Relaxed structures from a DFT study of these cases:
- tricarbonyl(cycloheptatriene)molybdenum adsorbed on amorphous TiO2 with 4.1 OH per nm²
- the reaction O-H* + Mo(cht)(CO)3 → O-Mo(CO)3(cht·H)* (Mo(cht)(CO)3 = tricarbonyl(cycloheptatriene)molybdenum) on amorphous TiO2 with 4.1 OH per nm²
- the reaction Mo(cht)(CO)3 → Mo(cht)(CO)2* + CO (Mo(cht)(CO)3 = tricarbonyl(cycloheptatriene)molybdenum) on amorphous TiO2 with 4.1 OH per nm²

They can include metastable forms and reference structures, such as a clean host or a free molecule. Learned potentials proposed many of the starting structures, and made any amorphous part.

A slab (C10H14MoO78Ti36), relaxed in r2SCAN+rVV10 with the first 47 atoms held:
139
Lattice="13 0 0 -6.5 11.2583 0 0 0 32.5" pbc="T T F"
O 7.145 3.862 6
O -3.152 5.491 6.403
O 4.19 3.112 6.476
O 3.922 0.177 6.751
Ti 8.773 4.061 6.781
O -2.293 8.465 6.923
O 9.6 2.466 7.042
Ti 5.65 3.967 7.07
Ti -2.344 6.75 7.476
Ti 3.905 1.723 7.724
O 5.365 5.664 7.66
Ti -2.189 10.043 7.885
O -0.652 6.258 7.987
Ti 9.406 1.253 8.396
O 8.118 4.448 8.43
O 4.618 8.38 8.356
O 4.009 11.092 8.418
O 5.609 2.754 8.466
O 7.615 0.843 8.588
O 2.293 1.978 8.579
O -0.467 9.516 8.633
O -3.709 9.711 8.83
Ti 5.281 6.845 9.042
O 4.681 0.531 9.054
O -3.212 6.684 9.059
O 7.301 7.459 9.077
O 1.489 4.777 9.332
O 6.505 10.214 9.358
Ti 4.756 9.804 9.48
Ti 6.247 1.338 9.596
Ti 8.244 5.801 9.605
Ti 0.102 5.889 9.558
Ti -5.104 9.102 9.731
O 9.808 2.031 9.946
O 3.756 6.204 9.909
Ti 1.299 1.832 10.098
Ti 0.307 9.35 10.187
O 2.165 9.78 10.227
O -0.526 1.768 10.281
O 6.402 5.481 10.282
O 0.693 7.411 10.531
Ti 2.87 4.807 10.566
O -1.097 5.112 10.661
O 4.293 3.589 10.766
O 5.373 8.192 10.752
O -0.17 11.157 10.923
O 1.778 0.325 10.963
O 6.782 2.569 11.062
Ti 10.99 1.425 11.204
O 8.897 5.038 11.154
O 1.806 3.079 11.349
O -1.39 8.991 11.267
O 4.381 10.721 11.28
Ti 5.808 4.26 11.443
O -4.401 8.773 11.437
Ti -2.455 4.949 11.833
Ti 2.661 10.129 11.954
O 1.975 5.525 12.096
O 8.771 0.715 12.163
O 10.681 3.057 12.151
Ti 1.527 7.299 12.28
Ti -2.848 8.582 12.327
O 4.703 5.601 12.368
Ti 5.095 7.518 12.376
O 3.13 8.149 12.368
O 0.927 9.346 12.421
O -2.459 6.773 12.512
Ti -0.759 10.419 12.6
Ti 2.139 0.088 12.74
Ti 7.46 1.851 12.674
O -2.698 10.614 12.743
O 6.817 7.024 12.976
O 11.902 1.189 13.086
Ti 1.878 3.385 13.224
O 6.346 3.888 13.301
O 6.279 0.727 13.465
O 5.456 9.005 13.481
O 2.167 1.642 13.609
O -5.574 10.368 13.669
O -2.193 4.768 13.776
O 0.47 6.835 13.81
Ti -1.46 2.993 13.881
H 0.243 5.894 13.908
O 0.265 3.676 13.952
Ti 7.326 8.395 14.021
O -1.154 9.141 13.95
Ti 5.334 10.82 13.974
O -3.762 8.202 14.061
O 3.472 10.557 14.144
O 8.35 2.559 14.151
O 3.258 4.038 14.222
Ti 4.789 4.962 14.192
Ti -2.924 6.442 14.415
O 4.407 6.699 14.668
H 7.128 0.368 14.87
Ti 7.512 4.162 15.036
O 8.533 5.632 14.97
Ti -0.325 8.187 15.21
O 1.425 8.79 15.338
H 4.987 0.082 15.434
O 10.738 2.454 15.367
O 7.738 0.318 15.64
O -1.635 6.865 15.556
O 5.897 4.662 15.667
O 6.777 8.075 15.695
O 5.818 11.214 15.683
Ti 2.666 10.001 15.798
Ti 9.041 1.859 15.855
H -6.265 11.192 15.986
H -3.515 10.326 16.076
Ti 5.064 7.558 16.16
H 5.917 2.088 16.26
C 4.584 0.461 16.367
O 8.195 3.264 16.527
O 4.001 8.977 16.457
O 9.896 0.39 16.809
H 10.872 0.366 16.757
O -0.718 9.104 16.797
C -3.147 11.077 16.775
C 5.14 1.622 16.855
H -1.566 8.926 17.218
H 3.667 3.078 17.296
H 5.432 5.639 17.547
O 5.031 6.517 17.616
Mo 0.171 11.048 17.619
C 4.463 2.54 17.835
C -3.838 11.245 17.93
H -4.703 10.606 18.085
H 5.181 3.295 18.159
C 1.646 10.086 18.493
C 7.313 1.325 18.626
C 3.047 0.811 19.049
C 3.887 1.859 19.045
O 2.446 9.57 19.15
O 7.627 2.19 19.33
C -0.727 10.52 19.271
H 2.642 0.506 20.009
H 4.142 2.301 20.002
O -1.178 10.149 20.266
